Relaxed point defects in Ti3NiAl2C (Fd-3m)

Each is one defect in a periodic cell, named by the atoms that it adds and removes. Nearby atoms may have rearranged, and its site needn't be the most stable one. Unless it was free, the lattice is the bulk crystal's, which may come from another functional.

One interstitial Zn atom (Al32C16Ni16Ti48Zn), relaxed in r2SCAN with the lattice free:
113
Lattice="0.0099 0.0099 -11.4489 11.4489 -0.0099 -0.0099 0.0099 -11.4489 0.0099" pbc="T T T"
Al 2.451 -10.963 -10.965
Al 0.491 -9.087 -10.962
Al 8.094 -5.251 -10.972
Al 6.218 -3.291 -10.975
Ti 10.024 -7.168 -10.707
Ti 4.087 -1.646 -10.385
C 7.113 -10.078 -10.08
Ti 5.013 -9.959 -9.96
Ti 9.271 -10.027 -10.029
Ti 7.164 -7.92 -10.029
Ti 1.428 -6.461 -10.025
Ti 3.6 -4.339 -10.011
Ti 10.72 -4.314 -10.035
Ti 1.393 -2.132 -10.011
Ti 7.223 -0.729 -9.97
Ti 4.29 -7.155 -9.355
Ti 10.026 -1.452 -9.365
Al 0.491 -10.96 -9.089
Al 2.373 -9.091 -9.093
Al 6.221 -5.251 -9.099
Al 8.09 -3.369 -9.103
Ni 11.458 -8.6 -8.602
C 2.85 -5.738 -8.58
Ni 8.591 -5.734 -8.602
Ni 5.694 -2.909 -8.57
C 11.443 -2.893 -8.59
Ni 2.824 -0.039 -8.57
C 5.668 -8.518 -8.519
C 8.664 -0.075 -8.529
Al 9.08 -8.111 -8.113
Al 10.957 -6.234 -8.117
Al 5.225 -0.508 -8.107
Al 3.303 -2.429 -8.003
Ti 7.164 -10.027 -7.922
Ti 1.402 -4.33 -7.841
Ti 10.024 -10.705 -7.169
Ti 4.29 -9.353 -7.156
Ti 2.108 -7.165 -7.167
Ti 6.486 -7.168 -7.169
Ti 4.298 -5.011 -7.165
Ti 10.016 -3.634 -7.177
Ti 7.828 -1.452 -7.166
Ti 0.721 -1.435 -7.165
Ti 1.428 -10.024 -6.463
Ti 7.157 -4.314 -6.473
Al 10.957 -8.115 -6.236
Al 9.076 -6.234 -6.236
Al 5.234 -2.394 -6.21
Al 3.339 -0.499 -6.21
C 2.85 -8.579 -5.74
Ni 8.591 -8.6 -5.735
C 5.727 -5.738 -5.739
Ni 11.448 -5.743 -5.745
Ni 2.861 -2.871 -5.704
C 8.603 -2.893 -5.75
Ni 5.707 -0.026 -5.719
C 11.443 -0.015 -5.749
Al 8.094 -10.97 -5.253
Al 6.221 -9.097 -5.253
Al 2.371 -5.244 -5.246
Al 0.488 -3.361 -5.246
Ti 4.298 -7.164 -5.013
Ti 10.017 -1.445 -5.023
Ti 7.172 -2.142 -4.351
Ti 3.6 -10.01 -4.341
Ti 10.72 -10.034 -4.316
Ti 1.402 -7.839 -4.332
Ti 7.157 -6.471 -4.316
Ti 4.968 -4.314 -4.316
Ti 9.342 -4.34 -4.342
Ti 1.418 -0.765 -4.316
Ti 10.016 -7.175 -3.636
Ti 4.301 -1.431 -3.599
Al 8.09 -9.101 -3.371
Al 0.488 -5.244 -3.363
Al 2.38 -3.353 -3.354
Al 6.218 -10.973 -3.293
Ni 5.694 -8.569 -2.911
C 11.443 -8.589 -2.894
Ni 2.861 -5.702 -2.873
C 8.603 -5.748 -2.894
Ni 0.03 -2.871 -2.873
C 5.71 -2.908 -2.91
C 2.824 -0.022 -2.91
Ni 8.612 -0.049 -2.92
Al 3.303 -8.001 -2.431
Al 5.234 -6.209 -2.395
Al 9.18 -2.439 -2.441
Al 10.973 -0.509 -2.405
Ti 1.393 -10.01 -2.134
Ti 7.172 -4.349 -2.144
Ti 6.798 -1.656 -1.657
Ti 4.087 -10.383 -1.648
Ti 10.026 -9.363 -1.454
Ti 7.828 -7.165 -1.454
Ti 0.721 -7.164 -1.437
Ti 10.017 -5.021 -1.446
Ti 4.301 -3.598 -1.433
Ti 2.135 -1.431 -1.433
Ti 1.418 -4.314 -0.766
Ti 7.223 -9.969 -0.731
Al 5.225 -8.105 -0.509
Al 3.339 -6.209 -0.5
Al 10.973 -2.403 -0.51
Al 9.076 -0.517 -0.519
Zn 5.403 -0.33 -0.331
C 8.664 -8.528 -0.076
Ni 8.612 -2.919 -0.05
Ni 2.824 -8.569 -0.04
Ni 5.707 -5.718 -0.027
C 11.443 -5.748 -0.017
C 2.824 -2.908 -0.024
Ni 0.015 -0.026 -0.027

One interstitial Be atom (Al32BeC16Ni16Ti48), relaxed in r2SCAN with the lattice free:
113
Lattice="0 0 -11.4157 11.4157 0 0 0 -11.4157 0" pbc="T T T"
Al 2.375 -10.94 -10.917
Al 0.479 -9.044 -10.917
Al 8.073 -5.222 -10.932
Al 6.196 -3.346 -10.932
Ti 9.983 -7.132 -10.678
Ti 4.286 -1.436 -10.678
Ti 4.976 -9.992 -9.994
Ti 9.293 -9.992 -9.994
Ti 7.135 -7.828 -9.994
Ti 1.427 -6.442 -9.994
Ti 3.591 -4.284 -9.994
Ti 10.678 -4.284 -9.994
Ti 1.427 -2.126 -9.994
Ti 7.135 -0.74 -9.994
Ti 4.286 -7.132 -9.309
Ti 9.983 -1.436 -9.309
Al 0.479 -10.94 -9.07
Al 2.375 -9.044 -9.07
Al 6.196 -5.222 -9.055
Al 8.073 -3.346 -9.055
Ni 0.001 -8.566 -8.562
C 5.708 -8.561 -8.567
C 2.857 -5.71 -8.567
Ni 8.562 -5.711 -8.566
Ni 5.707 -2.857 -8.566
C 11.412 -2.858 -8.567
Ni 2.853 -0.002 -8.562
C 8.561 -0.007 -8.567
Al 9.051 -8.08 -8.077
Al 10.931 -6.201 -8.077
Al 3.339 -2.367 -8.077
Al 5.218 -0.488 -8.077
Ti 7.135 -9.992 -7.835
Ti 1.427 -4.284 -7.835
Ti 9.989 -10.691 -7.14
Ti 4.281 -9.293 -7.14
Ti 2.126 -7.138 -7.14
Ti 6.45 -7.132 -7.145
Ti 4.286 -4.969 -7.145
Ti 9.983 -3.6 -7.145
Ti 0.728 -1.43 -7.14
Ti 7.819 -1.436 -7.145
Ti 1.427 -9.992 -6.566
Ti 7.135 -4.284 -6.45
Al 10.944 -8.093 -6.184
Al 9.051 -6.201 -6.198
Al 5.218 -2.367 -6.198
Al 3.325 -0.475 -6.184
C 2.851 -8.568 -5.71
Ni 8.566 -8.566 -5.712
Ni 0.001 -5.716 -5.712
C 5.708 -5.71 -5.716
Ni 2.853 -2.853 -5.712
C 8.561 -2.858 -5.716
C 0.003 0 -5.71
Ni 5.703 -0.002 -5.712
Al 8.058 -10.94 -5.234
Al 6.211 -9.044 -5.234
Al 2.375 -5.208 -5.234
Al 0.479 -3.361 -5.234
Ti 4.281 -7.138 -4.985
Ti 9.989 -1.43 -4.985
Be 1.427 -9.992 -4.286
Ti 3.707 -9.992 -4.286
Ti 10.562 -9.992 -4.286
Ti 1.427 -7.712 -4.286
Ti 7.135 -6.442 -4.286
Ti 4.976 -4.284 -4.286
Ti 9.293 -4.284 -4.286
Ti 7.135 -2.126 -4.286
Ti 1.427 -0.857 -4.286
Ti 9.989 -7.138 -3.587
Ti 4.281 -1.43 -3.587
Al 6.211 -10.94 -3.338
Al 8.058 -9.044 -3.338
Al 0.479 -5.208 -3.338
Al 2.375 -3.361 -3.338
C 0.003 -8.568 -2.862
Ni 5.703 -8.566 -2.86
Ni 2.853 -5.716 -2.86
C 8.561 -5.71 -2.855
Ni 0.001 -2.853 -2.86
C 5.708 -2.858 -2.855
C 2.851 0 -2.862
Ni 8.566 -0.002 -2.86
Al 3.325 -8.093 -2.387
Al 5.218 -6.201 -2.374
Al 9.051 -2.367 -2.374
Al 10.944 -0.475 -2.387
Ti 7.135 -4.284 -2.122
Ti 1.427 -9.992 -2.005
Ti 4.281 -10.691 -1.432
Ti 9.989 -9.293 -1.432
Ti 0.728 -7.138 -1.432
Ti 7.819 -7.132 -1.426
Ti 9.983 -4.969 -1.426
Ti 4.286 -3.6 -1.426
Ti 2.126 -1.43 -1.432
Ti 6.45 -1.436 -1.426
Ti 7.135 -9.992 -0.736
Ti 1.427 -4.284 -0.736
Al 5.218 -8.08 -0.495
Al 3.339 -6.201 -0.495
Al 10.931 -2.367 -0.495
Al 9.051 -0.488 -0.495
Ni 2.853 -8.566 -0.009
C 8.561 -8.561 -0.004
Ni 5.707 -5.711 -0.005
C 11.412 -5.71 -0.004
C 2.857 -2.858 -0.004
Ni 8.562 -2.857 -0.005
Ni 0.001 -0.002 -0.009
C 5.708 -0.007 -0.004
